Relaxed point defects in MoSeS (P-3m1)

Each is one defect in a periodic cell, named by the atoms that it adds and removes. Nearby atoms may have rearranged, and its site needn't be the most stable one. Unless it was free, the lattice is the bulk crystal's, which may come from another functional.

Cl in place of one Se atom (ClMo38S38Se37, charge +1), loosely relaxed in r2SCAN+rVV10:
114
Lattice="-11.3452 -8.4216 0 -12.9659 5.6144 0 -6.483 0 -12.8705" pbc="T T T"
S -21.062 -6.522 -11.342
S -17.821 -6.538 -11.345
S -14.581 -6.523 -11.341
S -25.937 -3.725 -11.333
S -22.692 -3.727 -11.333
S -19.454 -3.741 -11.341
S -16.187 -3.74 -11.341
S -12.95 -3.725 -11.333
S -24.307 -0.918 -11.334
S -21.065 -0.93 -11.334
S -17.82 -0.937 -11.333
S -14.573 -0.925 -11.332
S -11.326 -0.916 -11.333
S -8.082 -0.929 -11.342
S -22.675 1.884 -11.333
S -19.44 1.875 -11.333
S -16.204 1.879 -11.333
S -12.961 1.89 -11.333
S -17.836 4.684 -11.341
Mo -22.683 -5.598 -9.81
Mo -19.44 -5.605 -9.822
Mo -16.202 -5.604 -9.821
Mo -12.96 -5.597 -9.809
Mo -27.567 -2.783 -9.821
Mo -24.313 -2.789 -9.813
Mo -21.065 -2.8 -9.809
Mo -17.82 -2.82 -9.821
Mo -14.575 -2.797 -9.81
Mo -11.327 -2.789 -9.813
Mo -22.682 0.012 -9.812
Mo -19.441 0.001 -9.812
Mo -16.199 0.004 -9.814
Mo -12.951 0.017 -9.814
Mo -9.695 0.025 -9.821
Mo -6.475 0.014 -9.821
Mo -21.055 2.819 -9.809
Mo -17.823 2.817 -9.809
Mo -14.586 2.823 -9.813
Cl -17.82 -6.538 -8.231
Se -14.583 -6.533 -8.12
Se -25.94 -3.726 -8.123
Se -22.695 -3.727 -8.116
Se -19.445 -3.739 -8.122
Se -16.196 -3.737 -8.121
Se -12.95 -3.725 -8.117
Se -9.714 -3.733 -8.117
Se -24.305 -0.921 -8.117
Se -21.066 -0.927 -8.117
Se -17.82 -0.94 -8.123
Se -14.573 -0.923 -8.12
Se -11.326 -0.915 -8.123
Se -8.091 -0.924 -8.12
Se -19.441 1.871 -8.116
Se -16.202 1.875 -8.119
Se -12.965 1.887 -8.119
Se -9.716 1.888 -8.121
Se -17.828 4.689 -8.122
Se -12.967 -7.486 -4.746
Se -21.071 -4.68 -4.744
Se -17.83 -4.682 -4.747
Se -14.588 -4.679 -4.745
Se -11.346 -4.68 -4.745
Se -22.691 -1.873 -4.746
Se -19.45 -1.872 -4.745
Se -16.209 -1.873 -4.746
Se -12.967 -1.873 -4.745
Se -9.725 -1.873 -4.745
Se -6.484 -1.872 -4.744
Se -21.07 0.935 -4.745
Se -17.829 0.935 -4.745
Se -14.587 0.934 -4.746
Se -11.346 0.935 -4.745
Se -8.102 0.937 -4.746
Se -4.866 0.937 -4.747
Se -16.208 3.742 -4.746
Se -12.966 3.741 -4.745
Mo -16.211 -5.616 -3.052
Mo -12.969 -5.616 -3.053
Mo -9.727 -5.617 -3.053
Mo -24.314 -2.81 -3.054
Mo -21.072 -2.81 -3.053
Mo -17.831 -2.81 -3.054
Mo -14.59 -2.809 -3.053
Mo -11.347 -2.81 -3.053
Mo -8.106 -2.809 -3.053
Mo -19.451 -0.002 -3.053
Mo -16.21 -0.002 -3.053
Mo -12.968 -0.003 -3.053
Mo -9.726 -0.003 -3.054
Mo -6.485 -0.002 -3.051
Mo -3.245 -0.002 -3.055
Mo -17.83 2.805 -3.053
Mo -14.589 2.805 -3.053
Mo -11.347 2.804 -3.053
Mo -8.106 2.805 -3.051
S -12.968 -7.488 -1.534
S -17.831 -4.68 -1.532
S -14.589 -4.68 -1.533
S -11.347 -4.681 -1.534
S -8.105 -4.681 -1.534
S -22.693 -1.874 -1.534
S -19.451 -1.873 -1.533
S -16.21 -1.873 -1.533
S -12.968 -1.874 -1.533
S -9.726 -1.874 -1.533
S -6.484 -1.874 -1.532
S -17.83 0.933 -1.533
S -14.588 0.933 -1.533
S -11.346 0.932 -1.533
S -8.106 0.933 -1.532
S -4.864 0.934 -1.532
S -16.209 3.742 -1.533
S -12.968 3.74 -1.533
S -9.727 3.741 -1.532

Cl in place of one Se atom (ClMo18S18Se17, charge +1), relaxed in HSE06:
54
Lattice="9.7245 0 0 4.8622 8.4216 0 0 0 12.8705" pbc="T T T"
S 3.253 1.902 1.56
S 6.503 1.902 1.558
S 9.74 1.888 1.558
S 4.877 4.694 1.57
S 8.1 4.682 1.558
S 11.373 4.684 1.56
S 6.478 7.492 1.558
S 9.736 7.498 1.56
S 12.997 7.498 1.558
Mo 0.013 0.011 3.057
Mo 3.238 0.016 3.052
Mo 6.506 0.017 3.05
Mo 1.636 2.821 3.057
Mo 4.875 2.819 3.07
Mo 8.115 2.821 3.057
Mo 3.254 5.627 3.07
Mo 6.493 5.626 3.072
Mo 9.733 5.61 3.053
Cl 9.741 1.887 4.613
Se 3.254 1.883 4.724
Se 6.502 1.883 4.725
Se 4.876 4.692 4.741
Se 8.123 4.691 4.732
Se 11.358 4.692 4.726
Se 6.498 7.505 4.733
Se 9.739 7.5 4.71
Se 12.981 7.505 4.727
Se 1.602 0.92 8.149
Se 4.845 0.92 8.148
Se 8.089 0.92 8.148
Se 3.224 3.726 8.15
Se 6.466 3.726 8.15
Se 9.708 3.724 8.149
Se 4.845 6.534 8.15
Se 8.086 6.533 8.148
Se 11.329 6.533 8.148
Mo 4.85 2.793 9.813
Mo 8.091 2.794 9.814
Mo 11.333 2.794 9.814
Mo 6.47 5.601 9.813
Mo 9.712 5.601 9.811
Mo 12.953 5.601 9.813
Mo 8.091 8.409 9.811
Mo 11.332 8.408 9.811
Mo 14.574 8.408 9.814
S 1.606 0.918 11.309
S 4.847 0.918 11.309
S 8.087 0.918 11.309
S 3.226 3.726 11.31
S 6.467 3.726 11.309
S 9.709 3.727 11.31
S 4.846 6.532 11.309
S 8.089 6.533 11.308
S 11.328 6.534 11.309

Cl in place of one Se atom (ClMo18S18Se17, atomic moments summing to 0.9 μB), relaxed in HSE06:
54
Lattice="9.7245 0 0 4.8622 8.4216 0 0 0 12.8705" pbc="T T T"
S 6.549 7.461 1.523
S 12.948 7.472 1.528
S 3.257 1.896 1.581
S 6.51 1.898 1.579
S 9.746 1.864 1.577
S 4.887 4.683 1.568
S 8.123 4.658 1.565
S 11.368 4.659 1.563
S 9.745 7.485 1.56
Mo 4.894 8.355 2.948
Mo 3.27 0.008 3.06
Mo 6.488 0.014 3.059
Mo 1.635 2.813 3.08
Mo 4.881 2.821 3.077
Mo 8.122 2.815 3.081
Mo 3.253 5.616 3.054
Mo 6.515 5.616 3.054
Mo 9.743 5.603 3.058
Se 3.265 1.875 4.729
Se 6.501 1.875 4.732
Cl 9.74 2.011 4.747
Se 4.886 4.704 4.725
Se 8.124 4.7 4.734
Se 11.375 4.699 4.725
Se 6.492 7.513 4.702
Se 9.75 7.485 4.723
Se 13.013 7.518 4.689
Se 1.593 0.905 8.132
Se 4.836 0.905 8.131
Se 8.08 0.905 8.131
Se 3.215 3.712 8.132
Se 6.457 3.712 8.132
Se 9.699 3.711 8.132
Se 4.836 6.52 8.132
Se 8.077 6.52 8.13
Se 11.321 6.52 8.129
Mo 4.841 2.78 9.796
Mo 8.083 2.78 9.796
Mo 11.324 2.78 9.797
Mo 6.462 5.587 9.795
Mo 9.704 5.587 9.793
Mo 12.945 5.588 9.795
Mo 8.083 8.395 9.795
Mo 11.325 8.395 9.794
Mo 14.566 8.394 9.797
S 1.597 0.905 11.293
S 4.839 0.904 11.291
S 8.079 0.905 11.292
S 3.218 3.713 11.291
S 6.459 3.712 11.291
S 9.7 3.714 11.291
S 4.838 6.518 11.292
S 8.081 6.518 11.289
S 11.32 6.519 11.289

Cl in place of one Se atom (ClMo18S18Se17, charge -1, atomic moments summing to 1.8 μB), loosely relaxed in HSE06:
54
Lattice="9.7245 0 0 4.8622 8.4216 0 0 0 12.8705" pbc="T T T"
S 3.258 1.876 1.576
S 6.488 1.873 1.573
S 9.741 1.89 1.614
S 4.874 4.696 1.599
S 8.11 4.735 1.57
S 11.366 4.724 1.575
S 6.487 7.5 1.598
S 9.734 7.506 1.579
S 12.992 7.501 1.598
Mo 1.663 2.866 3.036
Mo 8.083 2.871 3.017
Mo 3.252 0.001 3.085
Mo 4.87 2.813 3.079
Mo 3.253 5.624 3.099
Mo 6.492 5.629 3.092
Mo 9.737 5.645 3.088
Mo 4.876 8.401 3.099
Mo 11.352 8.417 3.082
Se 3.244 1.898 4.729
Se 6.521 1.897 4.718
Se 4.879 4.681 4.749
Se 8.132 4.689 4.747
Se 9.74 7.511 4.749
Cl 9.761 1.784 4.84
Se 11.349 4.688 4.753
Se 6.51 7.492 4.763
Se 12.973 7.497 4.754
Se 1.581 0.905 8.132
Se 4.824 0.905 8.13
Se 8.066 0.905 8.13
Se 3.202 3.71 8.132
Se 6.445 3.71 8.133
Se 9.686 3.708 8.132
Se 4.823 6.518 8.132
Se 8.066 6.517 8.131
Se 11.306 6.516 8.13
Mo 4.828 2.779 9.798
Mo 8.069 2.777 9.799
Mo 11.312 2.778 9.799
Mo 6.45 5.586 9.797
Mo 9.69 5.586 9.797
Mo 12.931 5.585 9.797
Mo 8.069 8.393 9.795
Mo 11.312 8.393 9.795
Mo 14.552 8.394 9.797
S 1.584 0.903 11.295
S 4.826 0.903 11.292
S 8.066 0.902 11.295
S 3.205 3.711 11.296
S 6.446 3.711 11.295
S 9.687 3.711 11.296
S 4.825 6.518 11.293
S 8.067 6.519 11.293
S 11.308 6.519 11.293

Ru in place of one Mo atom (Mo17RuS18Se18, charge -2), loosely relaxed in r2SCAN+rVV10:
54
Lattice="9.7245 0 0 4.8622 8.4216 0 0 0 12.8705" pbc="T T T"
S 6.679 7.372 1.426
S 9.782 7.464 1.543
S 3.207 1.86 1.584
S 6.475 1.908 1.58
S 8.183 4.624 1.561
S 11.378 4.644 1.59
S 4.887 4.69 1.564
S 12.985 7.534 1.579
S 9.69 1.74 1.735
Ru 5.108 8.097 2.897
Mo 6.591 5.606 3.037
Mo 6.431 0.06 3.086
Mo 4.842 2.814 3.085
Mo 11.311 2.778 3.123
Mo 9.768 5.598 3.099
Mo 12.984 5.659 3.068
Mo 8.136 8.362 3.061
Mo 8.049 2.834 3.154
Se 4.885 4.723 4.747
Se 6.524 7.46 4.726
Se 13.046 7.628 4.707
Se 3.221 1.852 4.773
Se 6.437 1.895 4.8
Se 8.136 4.705 4.805
Se 11.398 4.687 4.775
Se 9.767 7.472 4.792
Se 9.69 2.016 5.001
Se 1.59 0.916 8.089
Se 4.833 0.913 8.1
Se 8.07 0.914 8.089
Se 3.212 3.721 8.089
Se 6.454 3.726 8.098
Se 9.699 3.718 8.073
Se 4.83 6.531 8.089
Se 8.076 6.531 8.105
Se 11.318 6.531 8.089
Mo 4.837 2.788 9.788
Mo 8.087 2.799 9.787
Mo 11.307 2.79 9.784
Mo 6.452 5.598 9.788
Mo 9.703 5.583 9.796
Mo 12.935 5.598 9.785
Mo 8.075 8.41 9.794
Mo 11.317 8.401 9.792
Mo 14.558 8.404 9.783
S 1.584 0.918 11.311
S 4.834 0.918 11.312
S 8.075 0.922 11.305
S 3.209 3.721 11.303
S 6.455 3.726 11.307
S 9.698 3.716 11.319
S 4.827 6.53 11.308
S 8.078 6.525 11.303
S 11.318 6.528 11.311

Ru in place of one Mo atom (Mo17RuS18Se18), relaxed in r2SCAN+rVV10:
54
Lattice="9.7245 0 0 4.8622 8.4216 0 0 0 12.8705" pbc="T T T"
S 3.233 1.871 1.544
S 6.543 1.873 1.547
S 9.751 2.002 1.498
S 4.884 4.615 1.511
S 8.134 4.715 1.522
S 11.356 4.722 1.523
S 9.744 7.521 1.546
S 6.379 7.508 1.615
S 13.114 7.507 1.619
Mo 3.232 0.002 3.047
Mo 6.531 0.002 3.049
Mo 3.29 5.521 3.048
Mo 6.472 5.515 3.049
Ru 9.743 0.289 3.058
Mo 4.883 2.779 3.05
Mo 8.163 2.868 3.063
Mo 11.335 2.865 3.061
Mo 9.741 5.656 3.063
Se 3.247 1.862 4.738
Se 6.531 1.862 4.739
Se 6.396 7.497 4.675
Se 9.744 7.526 4.743
Se 13.102 7.497 4.675
Se 9.75 1.99 4.793
Se 4.882 4.62 4.755
Se 8.125 4.727 4.772
Se 11.37 4.737 4.771
Se 1.6 0.916 8.126
Se 4.841 0.919 8.128
Se 8.083 0.915 8.126
Se 3.22 3.725 8.128
Se 6.464 3.724 8.128
Se 9.704 3.726 8.128
Se 4.842 6.53 8.126
Se 8.082 6.536 8.126
Se 11.326 6.536 8.125
Mo 4.845 2.793 9.818
Mo 8.088 2.79 9.817
Mo 11.328 2.791 9.816
Mo 6.467 5.6 9.818
Mo 9.707 5.603 9.817
Mo 12.948 5.6 9.817
Mo 8.086 8.408 9.818
Mo 11.328 8.408 9.818
Mo 14.57 8.404 9.817
S 1.6 0.916 11.336
S 4.843 0.919 11.338
S 8.085 0.914 11.336
S 3.22 3.724 11.335
S 6.465 3.723 11.335
S 9.705 3.728 11.331
S 4.842 6.529 11.336
S 8.083 6.535 11.34
S 11.326 6.535 11.339

Ru in place of one Mo atom (Mo17RuS18Se18, charge +2), relaxed in r2SCAN+rVV10:
54
Lattice="9.7245 0 0 4.8622 8.4216 0 0 0 12.8705" pbc="T T T"
S 3.262 1.897 1.479
S 6.502 1.898 1.479
S 9.741 1.887 1.502
S 4.881 4.708 1.477
S 8.126 4.707 1.477
S 11.363 4.707 1.492
S 6.481 7.519 1.508
S 9.743 7.512 1.496
S 13.018 7.533 1.511
Ru 0.026 0.04 3.027
Mo 3.258 0.022 2.996
Mo 6.496 0.023 2.995
Mo 1.636 2.834 2.994
Mo 4.878 2.831 3.007
Mo 8.115 2.846 2.995
Mo 3.256 5.634 2.993
Mo 6.509 5.623 2.995
Mo 9.741 5.638 3.018
Se 3.257 1.896 4.697
Se 6.504 1.897 4.699
Se 9.74 1.894 4.68
Se 4.881 4.705 4.698
Se 8.127 4.707 4.718
Se 11.365 4.705 4.709
Se 6.489 7.512 4.68
Se 9.743 7.512 4.709
Se 13.009 7.524 4.675
Se 1.604 0.916 8.176
Se 4.844 0.917 8.178
Se 8.086 0.916 8.176
Se 3.225 3.722 8.178
Se 6.464 3.723 8.179
Se 9.707 3.724 8.179
Se 4.845 6.53 8.178
Se 8.087 6.529 8.181
Se 11.326 6.529 8.178
Mo 4.849 2.791 9.873
Mo 8.09 2.79 9.871
Mo 11.331 2.79 9.869
Mo 6.47 5.597 9.873
Mo 9.711 5.598 9.878
Mo 12.952 5.599 9.87
Mo 8.091 8.405 9.871
Mo 11.333 8.405 9.868
Mo 14.573 8.406 9.868
S 1.605 0.916 11.38
S 4.846 0.912 11.383
S 8.085 0.916 11.381
S 3.222 3.724 11.383
S 6.465 3.722 11.384
S 9.708 3.718 11.387
S 4.844 6.529 11.379
S 8.083 6.531 11.388
S 11.332 6.532 11.385

Ru in place of one Mo atom (Mo17RuS18Se18, charge -1, atomic moments summing to 0.9 μB), loosely relaxed in r2SCAN+rVV10:
54
Lattice="9.7245 0 0 4.8622 8.4216 0 0 0 12.8705" pbc="T T T"
S 9.752 2.01 1.497
S 4.889 4.631 1.519
S 8.136 4.714 1.535
S 11.358 4.714 1.535
S 9.76 7.501 1.515
S 3.237 1.868 1.556
S 6.539 1.872 1.559
S 6.395 7.532 1.634
S 13.094 7.515 1.627
Ru 9.721 0.286 3.055
Mo 4.886 2.789 3.055
Mo 8.154 2.861 3.069
Mo 11.346 2.854 3.067
Mo 3.287 5.527 3.054
Mo 6.481 5.531 3.055
Mo 9.744 5.662 3.07
Mo 8.163 8.406 3.054
Mo 11.353 8.414 3.06
Se 3.256 1.861 4.743
Se 6.524 1.865 4.745
Se 6.403 7.523 4.674
Se 13.091 7.505 4.681
Se 9.747 1.991 4.813
Se 4.886 4.635 4.756
Se 8.126 4.724 4.772
Se 11.372 4.727 4.771
Se 9.75 7.509 4.787
Se 1.599 0.914 8.118
Se 4.839 0.916 8.119
Se 8.083 0.914 8.118
Se 3.22 3.723 8.121
Se 6.462 3.723 8.121
Se 9.702 3.725 8.119
Se 4.84 6.53 8.116
Se 8.08 6.535 8.118
Se 11.325 6.535 8.116
Mo 4.844 2.79 9.812
Mo 8.087 2.79 9.811
Mo 11.324 2.791 9.81
Mo 6.463 5.599 9.812
Mo 9.706 5.602 9.809
Mo 12.947 5.6 9.811
Mo 8.085 8.406 9.812
Mo 11.325 8.406 9.811
Mo 14.568 8.4 9.811
S 1.598 0.915 11.331
S 4.841 0.917 11.333
S 8.084 0.914 11.331
S 3.218 3.723 11.331
S 6.463 3.723 11.33
S 9.703 3.728 11.325
S 4.839 6.527 11.333
S 8.081 6.533 11.334
S 11.325 6.533 11.333

Ru in place of one Mo atom (Mo37RuS38Se38, charge +1, atomic moments summing to 0.9 μB), loosely relaxed in r2SCAN+rVV10:
114
Lattice="-11.3452 -8.4216 0 -12.9659 5.6144 0 -6.483 0 -12.8705" pbc="T T T"
S -21.015 -6.491 -11.372
S -14.547 -6.491 -11.372
S -17.779 -6.439 -11.382
S -25.904 -3.687 -11.368
S -22.657 -3.686 -11.37
S -19.405 -3.665 -11.366
S -16.15 -3.663 -11.367
S -12.91 -3.682 -11.366
S -24.271 -0.88 -11.37
S -21.033 -0.888 -11.37
S -17.773 -0.881 -11.369
S -14.524 -0.872 -11.364
S -11.278 -0.878 -11.365
S -22.648 1.915 -11.381
S -19.401 1.896 -11.383
S -16.153 1.918 -11.378
S -12.919 1.933 -11.365
S -7.987 -0.871 -11.327
S -17.847 4.743 -11.33
Mo -19.39 -5.534 -9.853
Mo -16.169 -5.532 -9.853
Mo -27.525 -2.75 -9.858
Mo -19.405 0.041 -9.851
Mo -9.654 0.058 -9.857
Ru -6.433 0.203 -9.851
Mo -21.022 2.806 -9.859
Mo -17.78 2.808 -9.858
Mo -22.64 -5.554 -9.848
Mo -12.922 -5.556 -9.847
Mo -24.279 -2.75 -9.846
Mo -21.037 -2.753 -9.847
Mo -17.775 -2.741 -9.843
Mo -14.524 -2.744 -9.844
Mo -11.28 -2.75 -9.845
Mo -22.649 0.051 -9.845
Mo -16.151 0.054 -9.843
Mo -12.901 0.063 -9.844
Mo -14.55 2.865 -9.845
Se -14.547 -6.496 -8.158
Se -17.779 -6.444 -8.151
Se -25.908 -3.686 -8.152
Se -22.657 -3.689 -8.15
Se -12.911 -3.686 -8.15
Se -24.271 -0.882 -8.151
Se -21.03 -0.887 -8.151
Se -11.274 -0.878 -8.152
Se -7.991 -0.878 -8.205
Se -19.402 1.898 -8.157
Se -12.916 1.932 -8.153
Se -9.67 1.927 -8.158
Se -17.843 4.736 -8.202
Se -19.408 -3.668 -8.149
Se -16.151 -3.666 -8.147
Se -9.677 -3.693 -8.14
Se -17.778 -0.878 -8.148
Se -14.526 -0.872 -8.149
Se -16.158 1.927 -8.141
Se -12.952 -7.46 -4.777
Se -21.056 -4.653 -4.777
Se -17.815 -4.655 -4.776
Se -14.572 -4.655 -4.777
Se -11.33 -4.654 -4.777
Se -22.676 -1.846 -4.777
Se -19.435 -1.846 -4.778
Se -16.193 -1.847 -4.779
Se -12.95 -1.847 -4.779
Se -9.707 -1.845 -4.779
Se -6.467 -1.846 -4.776
Se -21.055 0.961 -4.777
Se -17.814 0.961 -4.777
Se -14.571 0.96 -4.779
Se -11.33 0.961 -4.778
Se -8.089 0.961 -4.776
Se -4.847 0.961 -4.776
Se -16.194 3.77 -4.778
Se -12.952 3.769 -4.779
Mo -16.195 -5.591 -3.083
Mo -12.953 -5.59 -3.084
Mo -9.711 -5.591 -3.084
Mo -24.299 -2.783 -3.085
Mo -21.057 -2.783 -3.085
Mo -17.815 -2.783 -3.086
Mo -14.573 -2.783 -3.086
Mo -11.331 -2.783 -3.086
Mo -8.089 -2.783 -3.085
Mo -19.435 0.024 -3.085
Mo -16.194 0.023 -3.087
Mo -12.952 0.023 -3.086
Mo -9.711 0.024 -3.084
Mo -6.47 0.024 -3.084
Mo -3.229 0.024 -3.084
Mo -17.814 2.832 -3.083
Mo -14.574 2.831 -3.087
Mo -11.333 2.831 -3.086
Mo -8.092 2.831 -3.083
S -12.953 -7.462 -1.564
S -17.816 -4.654 -1.565
S -14.573 -4.654 -1.564
S -11.331 -4.654 -1.564
S -8.089 -4.654 -1.564
S -22.677 -1.848 -1.565
S -19.435 -1.847 -1.565
S -16.194 -1.848 -1.566
S -12.952 -1.848 -1.566
S -9.71 -1.847 -1.566
S -6.468 -1.847 -1.564
S -17.813 0.96 -1.565
S -14.573 0.959 -1.567
S -11.331 0.959 -1.566
S -8.09 0.959 -1.564
S -4.848 0.96 -1.563
S -16.191 3.768 -1.563
S -12.954 3.766 -1.567
S -9.714 3.768 -1.562

Ru in place of one Mo atom (Mo17RuS18Se18, charge +2), relaxed in HSE06:
54
Lattice="9.7245 0 0 4.8622 8.4216 0 0 0 12.8705" pbc="T T T"
S 3.268 1.902 1.509
S 6.509 1.903 1.508
S 9.747 1.892 1.538
S 4.889 4.713 1.507
S 8.132 4.713 1.51
S 11.371 4.713 1.526
S 6.491 7.524 1.541
S 9.751 7.518 1.53
S 13.022 7.536 1.541
Ru 0.03 0.039 3.034
Mo 3.263 0.026 3.007
Mo 6.509 0.028 3.007
Mo 1.642 2.838 3.005
Mo 4.885 2.836 3.015
Mo 8.123 2.849 3.006
Mo 3.265 5.645 3.005
Mo 6.514 5.633 3.006
Mo 9.747 5.643 3.028
Se 3.267 1.903 4.683
Se 6.511 1.905 4.685
Se 9.748 1.898 4.661
Se 4.89 4.71 4.684
Se 8.134 4.712 4.701
Se 11.374 4.711 4.69
Se 6.497 7.519 4.662
Se 9.752 7.52 4.691
Se 13.015 7.53 4.661
Se 1.596 0.91 8.193
Se 4.836 0.91 8.195
Se 8.078 0.91 8.193
Se 3.217 3.716 8.194
Se 6.457 3.716 8.196
Se 9.699 3.717 8.196
Se 4.837 6.523 8.194
Se 8.079 6.523 8.198
Se 11.318 6.523 8.195
Mo 4.842 2.786 9.861
Mo 8.083 2.784 9.859
Mo 11.325 2.785 9.858
Mo 6.462 5.592 9.861
Mo 9.704 5.592 9.865
Mo 12.945 5.593 9.858
Mo 8.083 8.4 9.86
Mo 11.325 8.4 9.857
Mo 14.566 8.401 9.857
S 1.597 0.911 11.35
S 8.078 0.91 11.349
S 4.837 6.524 11.348
S 4.839 0.908 11.352
S 3.216 3.718 11.351
S 6.459 3.717 11.352
S 9.701 3.714 11.356
S 8.076 6.526 11.356
S 11.324 6.526 11.353

Ru in place of one Mo atom (Mo17RuS18Se18, charge +1, atomic moments summing to 0.9 μB), relaxed in HSE06:
54
Lattice="9.7245 0 0 4.8622 8.4216 0 0 0 12.8705" pbc="T T T"
S 3.265 1.898 1.547
S 6.537 1.899 1.547
S 9.761 1.968 1.541
S 4.896 4.677 1.534
S 8.148 4.722 1.535
S 11.375 4.728 1.546
S 6.445 7.528 1.6
S 9.757 7.53 1.561
S 13.07 7.533 1.596
Mo 3.257 0.026 3.04
Mo 6.531 0.03 3.041
Ru 9.754 0.186 3.049
Mo 4.899 2.817 3.044
Mo 8.154 2.867 3.047
Mo 11.366 2.863 3.046
Mo 3.286 5.597 3.039
Mo 6.513 5.583 3.039
Mo 9.756 5.658 3.055
Se 3.27 1.893 4.709
Se 6.534 1.896 4.712
Se 9.762 1.963 4.721
Se 4.895 4.679 4.717
Se 8.144 4.728 4.736
Se 11.383 4.734 4.727
Se 6.451 7.522 4.662
Se 9.758 7.534 4.713
Se 13.069 7.527 4.667
Se 1.587 0.901 8.162
Se 4.828 0.903 8.164
Se 8.069 0.901 8.163
Se 3.208 3.708 8.164
Se 6.449 3.708 8.164
Se 9.69 3.708 8.164
Se 4.828 6.515 8.163
Se 8.069 6.517 8.163
Se 11.311 6.517 8.163
Mo 4.832 2.777 9.829
Mo 8.074 2.775 9.827
Mo 11.316 2.776 9.827
Mo 6.453 5.584 9.828
Mo 9.695 5.585 9.828
Mo 12.936 5.584 9.827
Mo 8.074 8.391 9.828
Mo 11.315 8.391 9.827
Mo 14.557 8.39 9.826
S 1.588 0.901 11.322
S 4.829 0.901 11.325
S 8.071 0.9 11.323
S 3.207 3.709 11.324
S 6.451 3.708 11.324
S 9.692 3.709 11.323
S 4.829 6.515 11.323
S 8.07 6.518 11.326
S 11.313 6.517 11.325

Ru in place of one Mo atom (Mo17RuS18Se18), relaxed in HSE06:
54
Lattice="9.7245 0 0 4.8622 8.4216 0 0 0 12.8705" pbc="T T T"
S 9.758 2.021 1.527
S 4.891 4.614 1.539
S 3.238 1.874 1.571
S 6.55 1.876 1.574
S 8.139 4.721 1.55
S 11.365 4.729 1.55
S 9.751 7.525 1.575
S 6.381 7.512 1.651
S 13.124 7.513 1.653
Mo 3.239 0.005 3.053
Mo 6.537 0.006 3.055
Ru 9.75 0.307 3.063
Mo 4.89 2.777 3.055
Mo 8.168 2.874 3.067
Mo 11.344 2.873 3.066
Mo 3.302 5.522 3.054
Mo 6.474 5.515 3.055
Mo 9.748 5.661 3.066
Se 6.395 7.503 4.645
Se 13.117 7.503 4.648
Se 3.252 1.866 4.716
Se 6.541 1.867 4.717
Se 4.89 4.62 4.735
Se 8.132 4.734 4.748
Se 11.38 4.744 4.747
Se 9.752 7.531 4.72
Se 9.758 2.009 4.77
Se 1.592 0.91 8.148
Se 4.833 0.913 8.149
Se 8.075 0.91 8.148
Se 3.213 3.718 8.149
Se 6.456 3.717 8.149
Se 9.696 3.72 8.149
Se 4.834 6.524 8.148
Se 8.074 6.529 8.148
Se 11.317 6.529 8.148
Mo 4.839 2.787 9.814
Mo 8.081 2.786 9.813
Mo 11.321 2.786 9.812
Mo 6.46 5.594 9.813
Mo 9.701 5.597 9.812
Mo 12.942 5.594 9.813
Mo 8.08 8.402 9.813
Mo 11.322 8.402 9.813
Mo 14.563 8.4 9.812
S 1.593 0.911 11.308
S 4.836 0.913 11.31
S 8.078 0.91 11.309
S 3.213 3.719 11.308
S 6.458 3.718 11.309
S 9.699 3.722 11.305
S 4.836 6.524 11.308
S 8.077 6.529 11.311
S 11.319 6.529 11.311

Ru in place of one Mo atom (Mo17RuS18Se18, charge -1, atomic moments summing to 0.9 μB), relaxed in HSE06:
54
Lattice="9.7245 0 0 4.8622 8.4216 0 0 0 12.8705" pbc="T T T"
S 9.755 2.042 1.532
S 9.792 7.498 1.546
S 3.235 1.87 1.601
S 6.544 1.873 1.593
S 4.901 4.624 1.557
S 8.141 4.73 1.574
S 11.374 4.723 1.564
S 13.103 7.504 1.655
S 6.383 7.556 1.689
Ru 9.681 0.316 3.067
Mo 4.898 2.782 3.069
Mo 8.151 2.872 3.078
Mo 11.342 2.878 3.078
Mo 3.302 5.522 3.067
Mo 6.478 5.543 3.066
Mo 9.767 5.664 3.08
Mo 8.2 8.387 3.063
Mo 11.385 8.417 3.072
Se 6.388 7.551 4.631
Se 3.251 1.863 4.72
Se 6.536 1.868 4.729
Se 4.902 4.629 4.744
Se 8.131 4.74 4.748
Se 13.108 7.499 4.662
Se 9.755 2.02 4.786
Se 11.389 4.735 4.758
Se 9.78 7.507 4.773
Se 1.59 0.907 8.134
Se 4.831 0.91 8.135
Se 8.072 0.907 8.134
Se 3.21 3.715 8.135
Se 6.452 3.715 8.136
Se 9.693 3.718 8.135
Se 4.832 6.522 8.134
Se 8.07 6.526 8.134
Se 11.316 6.525 8.135
Mo 4.835 2.784 9.801
Mo 8.078 2.783 9.801
Mo 11.318 2.783 9.8
Mo 6.456 5.592 9.801
Mo 9.697 5.595 9.8
Mo 12.94 5.591 9.801
Mo 8.076 8.4 9.801
Mo 11.319 8.4 9.801
Mo 14.56 8.398 9.8
S 1.59 0.908 11.298
S 4.833 0.91 11.299
S 8.075 0.908 11.298
S 3.211 3.716 11.298
S 6.455 3.716 11.297
S 9.696 3.72 11.294
S 4.833 6.523 11.298
S 8.073 6.526 11.299
S 11.317 6.525 11.299
